Relaxed point defects in Hf2TeSe3 (P-3m1)

Each is one defect in a periodic cell, named by the atoms that it adds and removes. Nearby atoms may have rearranged, and its site needn't be the most stable one. Unless it was free, the lattice is the bulk crystal's, which may come from another functional.

One Se vacancy (Hf16Se23Te8, charge +2), loosely relaxed in r2SCAN+rVV10:
47
Lattice="-7.6058 0 6.437 3.8029 -6.5868 6.437 0 13.1736 6.437" pbc="T T T"
Se -0.075 2.218 1.466
Te -0.021 4.398 4.596
Se -2.029 1.171 4.836
Se 0.059 -2.158 4.983
Hf 1.901 -3.588 6.206
Hf -0.262 0.144 6.238
Hf 1.878 3.287 6.431
Hf -3.901 0.003 6.467
Hf -1.954 3.371 6.478
Hf -3.725 6.611 6.493
Hf 0.043 6.582 6.465
Hf -1.879 9.861 6.488
Hf 0.017 13.084 6.475
Se -1.879 -1.041 7.919
Se -0.039 2.137 7.923
Se -5.766 5.536 7.912
Se -5.713 -1.113 8.002
Se -1.897 5.495 8.015
Se 1.906 5.462 7.984
Se -3.792 8.791 8.005
Se -1.903 12.063 7.996
Te 0.073 -4.31 8.221
Te -3.865 2.226 8.291
Te 0.018 8.776 8.311
Te -3.839 -2.174 11.053
Te 0.002 4.377 11.072
Te -3.812 10.982 11.053
Se 1.901 7.535 11.245
Se -1.775 1.168 11.25
Se -1.925 -5.5 11.35
Se -0.002 -2.17 11.366
Se -5.707 1.021 11.429
Se 1.924 1.097 11.38
Se -3.793 4.379 11.387
Se -5.701 7.674 11.353
Se -1.891 7.675 11.377
Hf -3.546 0.143 12.654
Hf -1.929 -3.285 12.865
Hf -1.884 3.345 12.94
Hf -0.039 6.538 12.926
Hf -3.813 6.592 12.878
Hf -5.686 9.839 12.889
Hf -1.91 9.892 12.859
Se -3.779 8.793 14.418
Se -1.91 5.494 14.455
Te -3.836 2.088 14.678
Se -3.796 4.362 17.803

One Te vacancy (Hf16Se24Te7, charge +2), loosely relaxed in r2SCAN+rVV10:
47
Lattice="-7.6058 0 6.437 3.8029 -6.5868 6.437 0 13.1736 6.437" pbc="T T T"
Se 0.068 2.248 1.47
Te 0.11 4.454 4.528
Se -0.022 -2.2 4.934
Se -1.957 1.128 4.961
Hf -3.809 -0.238 6.23
Hf -1.698 3.417 6.227
Hf 1.821 -3.284 6.473
Hf -0.009 0.016 6.458
Hf 0.017 6.638 6.495
Se -1.987 -1.056 7.925
Se -5.644 -1.044 7.918
Se -0.079 2.256 7.928
Se -5.712 5.407 7.901
Se -1.921 5.404 7.921
Se 1.865 -1.077 7.99
Se 1.91 5.494 8.005
Se -3.791 8.748 7.964
Se -1.878 12.074 7.988
Te 0.011 -4.407 8.323
Te -0.019 8.791 8.335
Te -3.915 -2.143 10.955
Te 0.003 4.386 11.03
Te -3.802 10.845 10.975
Se -1.929 1.105 11.346
Se -1.861 -5.468 11.378
Se 0.003 -2.255 11.365
Se -5.699 1.12 11.354
Se 1.923 1.095 11.363
Se -3.794 4.372 11.361
Se -5.696 7.674 11.384
Se -1.892 7.672 11.379
Se 1.891 7.7 11.362
Hf -2.111 -3.173 12.652
Hf -0.015 -0.008 12.84
Hf -3.846 0.061 12.902
Hf -5.634 3.315 12.933
Hf -1.86 3.285 12.89
Hf 1.904 3.295 12.869
Hf 0.032 6.548 12.893
Hf -3.777 6.553 12.922
Hf 3.791 6.596 12.856
Hf -5.744 9.832 12.93
Hf -1.886 9.799 12.939
Se -1.874 5.469 14.434
Se -3.806 8.757 14.439
Te -3.794 2.184 14.76
Se -3.79 4.373 17.802

One Hf vacancy (Hf15Se24Te8, charge -4), loosely relaxed in r2SCAN+rVV10:
47
Lattice="-7.6058 0 6.437 3.8029 -6.5868 6.437 0 13.1736 6.437" pbc="T T T"
Se 0.002 2.302 1.529
Te 0.022 4.395 4.594
Se -0.012 -2.18 4.906
Se -1.878 1.107 4.914
Hf 1.978 -3.398 6.429
Hf -3.932 -0.001 6.423
Hf -0.02 -0.035 6.41
Hf -5.765 3.187 6.443
Hf -1.913 3.286 6.396
Hf -3.8 6.587 6.435
Hf 0.005 6.622 6.419
Se -1.873 -1.092 7.937
Se 1.891 -1.065 7.934
Se -0.009 2.211 7.931
Se -1.899 5.486 7.943
Se -3.799 8.768 7.94
Se -1.976 12.024 7.947
Se -5.595 -1.161 7.963
Se -5.687 5.505 7.951
Se 1.878 5.49 7.951
Te 0.004 -4.373 8.261
Te -3.777 2.212 8.268
Te -0.018 8.767 8.277
Te -3.778 -2.178 11.028
Te -0.018 4.379 11.035
Te -3.799 10.966 11.039
Se 1.796 7.751 11.341
Se -1.821 -5.433 11.356
Se 0 -2.18 11.364
Se -5.673 1.103 11.355
Se -1.896 1.105 11.364
Se 1.889 1.084 11.357
Se -3.791 4.379 11.376
Se -5.688 7.654 11.368
Se -1.924 7.68 11.362
Hf -3.8 -0.035 12.887
Hf -5.703 3.296 12.87
Hf -1.879 3.306 12.908
Hf 1.971 3.402 12.859
Hf -3.778 6.627 12.893
Hf 0.134 6.589 12.881
Hf -1.898 9.879 12.868
Hf -5.77 9.988 12.875
Se -1.921 5.484 14.39
Se -3.789 8.771 14.399
Te -3.818 2.198 14.703
Se -3.799 4.29 17.775

One Hf vacancy (Hf15Se24Te8, charge -3, atomic moments summing to 0.7 μB), relaxed in r2SCAN+rVV10:
47
Lattice="-7.6058 0 6.437 3.8029 -6.5868 6.437 0 13.1736 6.437" pbc="T T T"
Se 0.005 2.292 1.494
Te 0.023 4.383 4.581
Se -0.014 -2.173 4.909
Se -1.874 1.103 4.904
Hf 1.951 -3.38 6.445
Hf -1.897 -3.292 6.433
Hf -3.907 0.005 6.414
Hf -0.014 -0.022 6.412
Hf -5.746 3.208 6.43
Hf -1.915 3.283 6.397
Hf 0.013 6.611 6.411
Se -5.6 -1.154 7.932
Se -1.87 -1.087 7.937
Se 1.886 -1.067 7.943
Se -0.011 2.221 7.936
Se -5.694 5.505 7.947
Se -1.891 5.484 7.932
Se -1.967 12.031 7.94
Se 1.873 5.481 7.957
Se -3.805 8.763 7.952
Te -0.016 -4.382 8.289
Te -3.783 2.208 8.267
Te 0.008 8.767 8.275
Te -3.804 -2.177 11.031
Te -0.014 4.385 11.036
Te -3.78 10.973 11.015
Se -5.67 1.109 11.35
Se -1.829 -5.441 11.363
Se 0.007 -2.174 11.351
Se -1.905 1.107 11.372
Se 1.896 1.083 11.359
Se -3.786 4.368 11.367
Se -5.682 7.658 11.359
Se -1.929 7.677 11.367
Se 1.803 7.743 11.372
Hf -3.808 -0.021 12.894
Hf 0.002 0.001 12.871
Hf -5.7 3.295 12.871
Hf -1.88 3.308 12.906
Hf 1.951 3.381 12.874
Hf -3.785 6.61 12.891
Hf 0.11 6.586 12.891
Hf -5.748 9.97 12.859
Se -1.923 5.488 14.399
Se -3.783 8.764 14.392
Te -3.817 2.208 14.722
Se -3.803 4.299 17.809

One interstitial Se atom (Hf16Se25Te8, charge -2), loosely relaxed in r2SCAN+rVV10:
49
Lattice="-7.6058 0 6.437 3.8029 -6.5868 6.437 0 13.1736 6.437" pbc="T T T"
Te 0.088 4.363 4.548
Se -0.133 -2.07 4.831
Se -1.984 1.06 4.962
Hf 1.813 -3.228 6.168
Hf -1.902 3.305 6.248
Hf 0.004 6.571 6.344
Hf -0.047 0.027 6.507
Hf 1.894 3.299 6.49
Hf -3.781 6.569 6.459
Hf -7.483 0.047 6.749
Hf -3.914 0.056 6.756
Hf -5.718 3.144 6.821
Se 1.825 -1.126 7.94
Se 1.9 5.527 7.934
Se -1.835 5.553 7.896
Se 3.329 -4.158 7.953
Se -5.693 -1.65 7.95
Se -1.907 -1.122 8.026
Se 0.044 2.235 7.962
Se -3.756 8.793 7.969
Se -1.934 12.057 7.97
Se -5.659 5.502 8.076
Te -0.109 -4.383 8.201
Te 0.004 8.722 8.16
Te -3.285 2.49 8.39
Se -5.721 1.048 8.47
Te -0.018 4.365 11.042
Te -3.815 11.107 11.028
Te -3.681 -2.219 11.125
Se -5.655 7.546 11.198
Se 1.871 1.091 11.302
Se 1.959 7.634 11.347
Se -1.88 7.693 11.295
Se -0.098 -2.221 11.417
Se -1.917 1.074 11.444
Se -3.762 4.337 11.387
Se -1.9 -5.469 11.469
Se -5.656 1.083 11.529
Hf -5.728 9.792 12.555
Hf 1.934 3.297 12.843
Hf -3.791 6.573 12.827
Hf 0.051 6.634 12.829
Hf -1.943 9.88 12.816
Hf -1.876 3.322 12.936
Hf -3.771 -0.024 12.997
Se -3.841 8.745 14.271
Se -1.893 5.516 14.383
Te -3.788 2.211 14.765
Se -3.848 4.487 17.767

One interstitial Se atom (Hf16Se25Te8, charge -1, atomic moments summing to 0.7 μB), relaxed in r2SCAN+rVV10:
49
Lattice="-7.6058 0 6.437 3.8029 -6.5868 6.437 0 13.1736 6.437" pbc="T T T"
Se -0.385 2.391 1.535
Te 0.083 4.377 4.537
Se -0.114 -2.093 4.866
Se -1.968 1.051 4.943
Hf 1.815 -3.249 6.239
Hf -1.872 3.322 6.214
Hf -0.002 6.59 6.343
Hf -3.792 6.579 6.439
Hf -0.053 0.016 6.525
Hf 1.924 3.3 6.502
Hf -7.493 0.039 6.709
Hf -3.865 0.024 6.657
Hf -5.69 3.161 6.753
Se -0.005 2.26 7.941
Se -1.851 5.536 7.895
Se 1.888 5.534 7.932
Se -5.798 -1.637 7.976
Se -1.939 -1.112 8.04
Se 1.826 -1.123 7.967
Se -5.666 5.51 8.05
Se -3.766 8.789 7.972
Se -1.935 12.054 7.968
Te -0.098 -4.379 8.231
Te -0.017 8.714 8.175
Te -3.333 2.586 8.405
Se -5.497 0.985 8.45
Te -0.03 4.383 11.045
Te -3.809 11.081 11.023
Te -3.714 -2.216 11.129
Se -5.678 7.557 11.205
Se 1.866 1.099 11.294
Se -1.886 7.695 11.311
Se -1.901 -5.478 11.443
Se -0.1 -2.212 11.394
Se -1.936 1.08 11.429
Se -3.775 4.35 11.391
Se 1.959 7.642 11.366
Se -5.689 1.084 11.534
Hf -5.715 9.778 12.576
Hf 1.929 3.298 12.834
Hf -3.78 6.564 12.849
Hf 0.046 6.63 12.843
Hf -1.932 9.872 12.839
Hf -1.863 3.299 12.936
Hf -3.79 -0.031 12.994
Se -3.858 8.761 14.285
Se -1.899 5.513 14.388
Te -3.799 2.215 14.773
Se -3.849 4.483 17.772

One interstitial Te atom (Hf16Se24Te9, charge -2), loosely relaxed in r2SCAN+rVV10:
49
Lattice="-7.6058 0 6.437 3.8029 -6.5868 6.437 0 13.1736 6.437" pbc="T T T"
Hf 0.075 0.024 0.217
Te 0.118 4.339 4.566
Se -0.135 -2.029 4.833
Se -1.939 1.054 4.961
Hf 1.816 -3.216 6.132
Hf -1.904 3.31 6.244
Hf 0.012 6.576 6.337
Hf -3.776 6.57 6.457
Hf -0.053 0.013 6.583
Hf 1.884 3.336 6.575
Hf -3.886 0.049 6.696
Hf -5.721 3.167 6.776
Se 3.3 -4.148 7.913
Se -5.706 -1.682 7.88
Se -1.834 5.554 7.888
Se -1.938 12.06 7.94
Se 1.821 -1.16 7.986
Se -1.941 -1.142 8.034
Se 0.025 2.249 8.01
Se 1.909 5.574 7.968
Se -3.735 8.795 7.963
Se -5.623 5.478 8.107
Te 0.004 8.736 8.124
Te -0.112 -4.392 8.178
Te -3.275 2.493 8.384
Te -5.777 1.006 8.676
Te -0.043 4.358 11.027
Te -3.799 11.113 10.99
Te -3.678 -2.179 11.115
Se -5.653 7.516 11.172
Se 1.872 1.079 11.292
Se 1.94 7.646 11.299
Se -1.881 7.691 11.268
Se -0.088 -2.209 11.398
Se -3.77 4.322 11.415
Se -1.893 -5.46 11.457
Se -1.942 1.061 11.474
Se -5.639 1.097 11.696
Hf -5.714 9.78 12.489
Hf 1.924 3.293 12.814
Hf -3.788 6.579 12.814
Hf 0.045 6.632 12.798
Hf -1.929 9.876 12.793
Hf -1.877 3.321 12.95
Hf -3.748 -0.035 13.086
Se -3.843 8.755 14.239
Se -1.888 5.527 14.373
Te -3.76 2.226 14.809
Se -3.854 4.479 17.719

One interstitial Hf atom (Hf17Se24Te8, charge +4), loosely relaxed in r2SCAN+rVV10:
49
Lattice="-7.6058 0 6.437 3.8029 -6.5868 6.437 0 13.1736 6.437" pbc="T T T"
Se 0.016 2.129 1.553
Hf -0.005 -0.002 3.222
Te 0.005 4.401 4.581
Se -0.012 -2.133 4.875
Se -1.839 1.07 4.87
Hf 1.898 -3.305 6.43
Hf -3.807 0.006 6.435
Hf -5.585 3.309 6.401
Hf -0.008 6.591 6.434
Hf -1.919 9.8 6.426
Hf -1.855 3.412 6.471
Hf 0.012 0.021 6.682
Se -5.775 -1.07 7.991
Se -1.949 -1.108 7.979
Se 1.947 -1.124 7.962
Se 0.025 2.248 7.979
Se -5.693 5.456 7.967
Se -1.9 5.503 7.993
Se 1.901 5.496 7.959
Se -3.809 8.795 7.971
Se -1.846 12.124 8.013
Te -0.02 -4.331 8.251
Te -3.753 2.185 8.254
Te 0 8.767 8.296
Te -3.783 -2.249 11.061
Te 0.029 4.411 11.076
Te -3.854 10.996 11.06
Se -1.86 -5.484 11.314
Se 0.043 -2.197 11.33
Se -5.763 1.05 11.286
Se -1.893 1.099 11.328
Se 1.893 1.098 11.33
Se -3.805 4.384 11.305
Se -5.713 7.661 11.327
Se -1.911 7.711 11.328
Se 1.856 7.708 11.32
Hf -5.761 9.774 12.835
Hf -3.701 -0.046 12.879
Hf 0.002 0.028 12.868
Hf -1.918 3.292 12.868
Hf -5.671 3.369 12.872
Hf -3.798 6.548 12.866
Hf -0.099 6.631 12.862
Hf -2.023 9.849 12.901
Se -1.897 5.491 14.414
Se -3.852 8.776 14.402
Te -3.838 2.17 14.681
Se -3.824 4.345 17.749
Hf -3.824 6.569 19.055

Hf in place of one Se atom (Hf17Se23Te8, charge +2), loosely relaxed in r2SCAN+rVV10:
48
Lattice="-7.6058 0 6.437 3.8029 -6.5868 6.437 0 13.1736 6.437" pbc="T T T"
Se -0.027 2.199 1.546
Te -0.08 4.405 4.411
Se -1.877 1.071 4.946
Se 0.042 -2.201 4.959
Hf 1.903 -3.409 6.384
Hf -0.013 0.002 6.392
Hf 0.061 6.626 6.4
Hf -1.91 -3.288 6.48
Hf -3.841 0.002 6.471
Hf -1.91 3.251 6.482
Se 0.03 2.22 7.918
Se -1.906 5.518 7.853
Se 1.859 5.467 7.88
Se -3.812 8.781 7.94
Se -5.698 -1.125 7.997
Se -1.811 -1.076 8.025
Se -5.714 5.542 7.96
Se -1.913 12.041 7.968
Te -0.033 8.773 8.224
Te 0.054 -4.356 8.312
Te -3.821 2.243 8.28
Hf 1.485 -0.956 9.741
Te -3.818 -2.211 11.047
Te 0.005 4.426 10.991
Te -3.753 10.994 11.054
Se 1.902 1.138 11.187
Se -0.069 -2.253 11.285
Se -1.922 1.109 11.287
Se -3.8 4.375 11.328
Se -5.678 7.69 11.291
Se 1.896 7.677 11.345
Se -1.893 -5.507 11.375
Se -5.676 1.071 11.376
Se -1.865 7.705 11.364
Hf -3.683 0.002 12.803
Hf 0.014 0.017 12.808
Hf -3.777 6.603 12.834
Hf -5.695 9.88 12.833
Hf -1.972 -3.311 12.907
Hf -5.57 3.238 12.885
Hf -1.815 3.313 12.853
Hf 1.906 3.329 12.852
Hf -0.006 6.557 12.906
Hf -7.574 13.12 12.897
Se -1.925 5.495 14.412
Se -3.813 8.773 14.401
Te -3.797 2.158 14.703
Se -3.784 4.402 17.756

Hf in place of one Se atom (Hf17Se23Te8, charge +4), loosely relaxed in r2SCAN+rVV10:
48
Lattice="-7.6058 0 6.437 3.8029 -6.5868 6.437 0 13.1736 6.437" pbc="T T T"
Se -0.037 2.197 1.501
Te -0.003 4.382 4.44
Se 0.021 -2.191 4.911
Se -1.89 1.107 4.912
Hf 1.872 -3.39 6.321
Hf -0.047 0.009 6.341
Hf -1.911 -3.28 6.461
Hf -3.829 -0.036 6.457
Hf -1.908 3.236 6.495
Hf 0.082 6.604 6.458
Hf -3.828 6.644 6.575
Se 0.019 2.185 7.926
Se -5.727 5.459 7.914
Se -1.875 5.494 7.905
Se 1.87 5.452 7.927
Se -5.703 -1.108 7.966
Se -1.829 -1.07 7.993
Se -3.764 8.817 7.958
Se -1.885 12.094 7.976
Te -3.834 2.235 8.248
Te -0.023 8.779 8.231
Te 0.06 -4.329 8.296
Hf 1.635 -0.991 9.691
Te -3.823 -2.199 11.016
Te -0.002 4.416 11.022
Te -3.765 10.986 11.027
Se 1.841 1.055 11.213
Se -1.886 -5.506 11.326
Se 0 -2.152 11.26
Se -1.892 1.11 11.348
Se -5.698 7.676 11.319
Se 1.871 7.676 11.323
Se -5.682 1.079 11.357
Se -3.806 4.37 11.353
Se -1.893 7.7 11.355
Hf -3.718 0.005 12.766
Hf -5.671 9.865 12.848
Hf -2.017 -3.377 12.868
Hf -5.58 3.221 12.922
Hf -1.858 3.341 12.855
Hf 1.926 3.435 12.902
Hf -3.779 6.601 12.874
Hf -0.04 6.601 12.882
Hf -7.578 13.13 12.85
Se -1.917 5.498 14.427
Se -3.802 8.789 14.412
Te -3.798 2.113 14.731
Se -3.802 4.374 17.752

Hf in place of one Se atom (Hf17Se23Te8, charge +6), relaxed in r2SCAN+rVV10:
48
Lattice="-7.6058 0 6.437 3.8029 -6.5868 6.437 0 13.1736 6.437" pbc="T T T"
Se -0.132 2.209 1.458
Te 0.027 4.384 4.489
Se 0.046 -2.167 4.836
Se -2.075 1.239 4.777
Hf 1.856 -3.576 6.078
Hf -0.263 0.127 6.068
Hf -3.886 -0.021 6.446
Hf -1.964 3.285 6.551
Hf 0.122 6.605 6.567
Hf -1.853 10.046 6.585
Hf -3.78 6.662 6.679
Se -1.768 -1.031 7.871
Se -0.028 2.112 7.858
Se -5.762 5.484 7.873
Se -5.696 -1.098 7.988
Se 1.904 5.395 7.965
Se -1.863 5.469 8.004
Se -3.769 8.828 8.04
Se -1.875 12.151 8.029
Te 0.109 -4.217 8.201
Te -3.878 2.237 8.264
Te 0.013 8.771 8.312
Hf 1.661 -0.918 10.034
Te -3.812 -2.197 10.96
Te -3.822 10.997 11.013
Te 0.027 4.378 11.083
Se 1.891 7.493 11.193
Se -1.895 -5.488 11.309
Se -0.045 -2.146 11.313
Se -5.674 1.048 11.334
Se -1.694 1.16 11.264
Se 1.894 1.148 11.366
Se -3.795 4.336 11.396
Se -5.709 7.65 11.374
Se -1.886 7.657 11.35
Hf -3.532 0.097 12.549
Hf -1.923 9.897 12.792
Hf -7.566 13.094 12.849
Hf -2.084 -3.395 12.888
Hf -5.576 3.166 12.931
Hf -1.846 3.37 12.914
Hf -3.782 6.596 12.89
Hf -0.057 6.591 12.917
Hf -5.668 9.86 12.886
Se -3.749 8.806 14.392
Se -1.894 5.484 14.46
Te -3.835 1.945 14.726
Se -3.817 4.345 17.787

Hf in place of one Se atom (Hf17Se23Te8, charge -2), relaxed in r2SCAN+rVV10:
48
Lattice="-7.6058 0 6.437 3.8029 -6.5868 6.437 0 13.1736 6.437" pbc="T T T"
Se 0.051 2.186 1.518
Te 0.099 4.325 4.342
Se -1.894 1.081 4.841
Se 0.064 -2.198 4.998
Hf -1.903 3.419 6.233
Hf -0.111 6.529 6.205
Hf 1.99 -3.39 6.414
Hf -3.804 0.034 6.423
Hf -0.064 0.077 6.365
Hf -5.611 3.333 6.407
Hf 1.702 3.398 6.389
Hf -1.874 9.763 6.41
Se -5.68 -1.132 7.927
Se -0.033 2.184 7.94
Se -5.68 5.507 7.918
Se -1.906 5.494 7.866
Se 1.849 5.538 7.898
Se -3.806 8.748 7.901
Se -1.863 -1.088 7.953
Se -1.883 12.023 7.963
Te -3.745 2.233 8.209
Te 0.016 8.703 8.205
Te 0.036 -4.352 8.272
Hf 1.682 -0.965 9.889
Te -3.838 -2.204 11.041
Te -0.018 4.412 11.032
Te -3.78 10.977 11.038
Se -0.132 -2.225 11.144
Se 1.857 1.237 11.134
Se -5.681 7.672 11.244
Se -1.897 -5.523 11.341
Se -1.934 1.125 11.295
Se -5.69 1.047 11.395
Se -3.805 4.381 11.354
Se -1.862 7.681 11.373
Se 1.899 7.671 11.365
Hf 0.089 -0.046 12.738
Hf -3.701 0.031 12.812
Hf -3.853 6.56 12.831
Hf -5.734 9.815 12.808
Hf -1.895 3.287 12.877
Hf 0.033 6.502 12.905
Hf -1.896 9.856 12.861
Hf -7.575 13.124 12.893
Se -1.932 5.489 14.398
Se -3.816 8.779 14.366
Te -3.893 2.178 14.649
Se -3.788 4.403 17.757

Hf in place of one Se atom (Hf17Se23Te8, charge +5, atomic moments summing to 0.5 μB), relaxed in r2SCAN+rVV10:
48
Lattice="-7.6058 0 6.437 3.8029 -6.5868 6.437 0 13.1736 6.437" pbc="T T T"
Se -0.087 2.19 1.493
Te 0.008 4.372 4.465
Se 0.039 -2.172 4.895
Se -1.974 1.171 4.851
Hf 1.859 -3.507 6.208
Hf -0.168 0.079 6.231
Hf -3.858 -0.027 6.462
Hf -1.936 3.262 6.532
Hf 0.094 6.606 6.496
Hf -1.862 10.037 6.506
Hf -3.792 6.644 6.623
Se -1.81 -1.06 7.95
Se 0.002 2.166 7.904
Se 1.884 5.431 7.929
Se -5.736 5.476 7.901
Se -5.701 -1.106 7.974
Se -1.863 5.481 7.959
Se -3.762 8.823 7.976
Se -1.883 12.12 7.991
Te 0.08 -4.295 8.264
Te -3.851 2.239 8.267
Te -0.009 8.772 8.258
Hf 1.631 -0.978 9.872
Te -3.824 -2.194 11.011
Te 0.012 4.401 11.04
Te -3.786 10.998 11.025
Se 1.883 7.586 11.244
Se -1.884 -5.495 11.326
Se -0.035 -2.172 11.304
Se -1.79 1.132 11.3
Se 1.861 1.101 11.274
Se -5.707 7.665 11.336
Se -1.89 7.683 11.341
Se -5.679 1.055 11.36
Se -3.804 4.362 11.359
Hf -3.609 0.07 12.667
Hf -7.569 13.109 12.846
Hf -2.056 -3.391 12.896
Hf -5.571 3.198 12.92
Hf -1.856 3.363 12.872
Hf -3.779 6.605 12.868
Hf -0.051 6.599 12.887
Hf -5.67 9.857 12.858
Hf -1.911 9.891 12.854
Se -1.905 5.496 14.432
Se -3.781 8.796 14.401
Te -3.803 2.065 14.728
Se -3.804 4.367 17.758

Hf in place of one Se atom (Hf17Se23Te8, charge -1, atomic moments summing to 0.6 μB), relaxed in r2SCAN+rVV10:
48
Lattice="-7.6058 0 6.437 3.8029 -6.5868 6.437 0 13.1736 6.437" pbc="T T T"
Se 0.035 2.194 1.512
Te 0.068 4.35 4.314
Se -1.878 1.081 4.863
Se 0.057 -2.202 4.979
Hf -1.865 3.395 6.29
Hf -0.073 6.515 6.264
Hf 1.961 -3.404 6.398
Hf -3.802 0.023 6.425
Hf -0.048 0.047 6.384
Hf -5.649 3.314 6.411
Hf 1.75 3.378 6.373
Hf -1.878 9.806 6.421
Se -5.681 -1.124 7.937
Se -0.007 2.182 7.937
Se -5.687 5.516 7.905
Se -1.926 5.501 7.873
Se 1.861 5.521 7.9
Se -3.818 8.748 7.896
Se -1.862 -1.095 7.973
Se -1.89 12.031 7.958
Te -3.753 2.235 8.21
Te 0.012 8.711 8.206
Te 0.03 -4.353 8.276
Hf 1.637 -0.938 9.837
Te -3.841 -2.211 11.04
Te -0.016 4.412 11.028
Te -3.776 10.979 11.029
Se -0.103 -2.251 11.175
Se 1.894 1.228 11.165
Se -1.89 -5.526 11.343
Se -1.932 1.124 11.279
Se -3.807 4.374 11.336
Se -5.687 7.671 11.26
Se 1.896 7.667 11.349
Se -5.699 1.055 11.381
Se -1.869 7.682 11.368
Hf 0.077 -0.033 12.733
Hf -3.704 0.033 12.795
Hf -3.844 6.565 12.826
Hf -5.723 9.83 12.811
Hf -1.894 3.293 12.868
Hf 0.022 6.522 12.898
Hf -1.906 9.866 12.863
Hf -7.573 13.124 12.888
Se -1.927 5.487 14.393
Se -3.815 8.772 14.365
Te -3.897 2.175 14.646
Se -3.787 4.404 17.758

Hf in place of one Te atom (Hf17Se24Te7, charge +4), loosely relaxed in r2SCAN+rVV10:
48
Lattice="-7.6058 0 6.437 3.8029 -6.5868 6.437 0 13.1736 6.437" pbc="T T T"
Hf -0.007 0.001 0.02
Se 0.082 2.214 1.539
Te 0.001 4.398 4.558
Se 0.012 -2.204 4.895
Se -1.929 1.081 4.887
Hf -3.856 -0.04 6.335
Hf -1.858 3.276 6.312
Hf 1.887 -3.322 6.45
Hf 0.048 6.628 6.379
Hf -0.15 -0.09 6.459
Hf 1.886 3.319 6.459
Hf -3.641 6.476 6.467
Se 1.881 -1.035 7.902
Se -0.012 2.183 7.879
Se -5.676 5.482 7.9
Se 1.951 5.477 7.881
Se -3.841 8.739 7.874
Se -1.972 -1.063 7.973
Se -5.657 -1.04 7.992
Se -1.893 5.392 7.975
Se -1.914 12.071 7.953
Te -0.001 -4.386 8.266
Te -0.013 8.771 8.272
Hf -3.821 2.179 9.811
Te -3.778 -2.219 11.016
Te 0.026 4.397 10.987
Te -3.834 10.976 11.002
Se -1.944 1.111 11.134
Se -3.817 4.349 11.135
Se -5.664 1.088 11.173
Se -1.899 -5.48 11.327
Se 0.013 -2.22 11.32
Se 1.904 1.076 11.318
Se -5.699 7.72 11.319
Se -1.905 7.703 11.309
Se 1.932 7.701 11.343
Hf -1.922 -3.306 12.801
Hf 1.933 3.298 12.845
Hf 0.033 6.584 12.837
Hf -1.894 9.859 12.841
Hf -3.807 -0.074 12.898
Hf -1.822 3.317 12.859
Hf -3.783 6.759 12.896
Hf -5.739 9.923 12.867
Se -1.938 5.469 14.307
Se -3.792 8.816 14.415
Te -3.787 2.193 14.628
Se -3.794 4.404 17.766

Hf in place of one Te atom (Hf17Se24Te7, charge +6), relaxed in r2SCAN+rVV10:
48
Lattice="-7.6058 0 6.437 3.8029 -6.5868 6.437 0 13.1736 6.437" pbc="T T T"
Te 0.186 4.449 4.473
Se -1.935 1.094 4.848
Se -0.012 -2.165 4.898
Hf -3.88 -0.216 6.078
Hf -1.671 3.373 6.088
Hf 1.83 -3.307 6.44
Hf 0.069 6.663 6.421
Hf -1.868 9.878 6.42
Hf -0.211 -0.082 6.495
Hf -3.621 6.44 6.475
Hf 1.929 3.355 6.584
Se -5.688 5.398 7.833
Se -5.626 -0.988 7.868
Se -2.086 -1.035 7.923
Se 1.821 -1.042 7.94
Se -7.464 2.242 7.853
Se -0.064 2.228 7.865
Se -1.87 5.286 7.932
Se -3.798 8.684 7.922
Se -1.868 12.088 7.939
Se 1.953 5.502 7.975
Te 0.013 -4.374 8.29
Te 0.002 8.766 8.307
Hf -3.79 2.199 10.112
Te -3.959 -2.109 10.905
Te -3.809 10.811 10.891
Te -0.001 4.373 11.033
Se -1.895 -5.467 11.228
Se -5.683 1.112 11.247
Se -1.921 1.092 11.24
Se 0.03 -2.236 11.287
Se 1.917 1.056 11.342
Se -3.777 4.387 11.263
Se -1.921 7.674 11.34
Se 1.881 7.712 11.32
Se -5.663 7.684 11.354
Hf -2.108 -3.204 12.523
Hf 0.045 6.586 12.872
Hf -1.884 9.814 12.856
Hf -5.769 9.901 12.878
Hf -3.859 -0.052 12.995
Hf -1.775 3.336 12.986
Hf -3.765 6.765 12.998
Se -1.905 5.481 14.4
Se -3.792 8.854 14.452
Te -3.782 2.164 14.731
Se -3.803 4.363 17.746
Hf -3.833 6.592 19.223

Hf in place of one Te atom (Hf17Se24Te7, charge -2), loosely relaxed in r2SCAN+rVV10:
48
Lattice="-7.6058 0 6.437 3.8029 -6.5868 6.437 0 13.1736 6.437" pbc="T T T"
Hf 0.001 -0.002 0.039
Se 0.06 2.225 1.562
Te -0.057 4.394 4.595
Se -0.007 -2.233 4.956
Se -1.932 1.086 4.951
Hf 0.088 0.045 6.438
Hf -1.843 3.294 6.43
Hf -1.901 -3.33 6.507
Hf 1.883 -3.251 6.479
Hf -3.756 0.01 6.488
Hf 0.034 6.558 6.461
Se 1.945 -1.066 7.928
Se 0.009 2.215 7.942
Se -1.947 5.449 7.939
Se 1.916 5.444 7.916
Se -5.72 5.496 7.941
Se -3.869 8.815 7.906
Se -5.677 -1.058 8.015
Se -1.884 -1.052 7.992
Se -1.92 12.062 7.967
Te 0.011 -4.413 8.301
Te -0.031 8.778 8.289
Hf -3.813 2.187 10.103
Te -3.769 -2.26 11.038
Te 0.034 4.413 10.979
Se -5.843 1.047 11.129
Se -1.788 1.011 11.109
Se -3.829 4.53 11.104
Te -3.807 11.017 11.117
Se -1.862 -5.483 11.442
Se 0.01 -2.252 11.402
Se 1.928 1.092 11.367
Se -5.73 7.713 11.359
Se -1.885 7.711 11.359
Se 1.924 7.688 11.398
Hf -3.815 0.158 12.686
Hf -5.574 3.221 12.718
Hf -2.038 3.22 12.659
Hf -0.124 0.063 12.839
Hf -3.785 6.485 12.849
Hf -1.919 -3.233 12.874
Hf 1.836 3.247 12.862
Hf -0.02 6.541 12.86
Hf -5.702 9.828 12.925
Se -1.905 5.426 14.337
Se -3.806 8.716 14.419
Te -3.796 2.197 14.653
Se -3.775 4.402 17.846
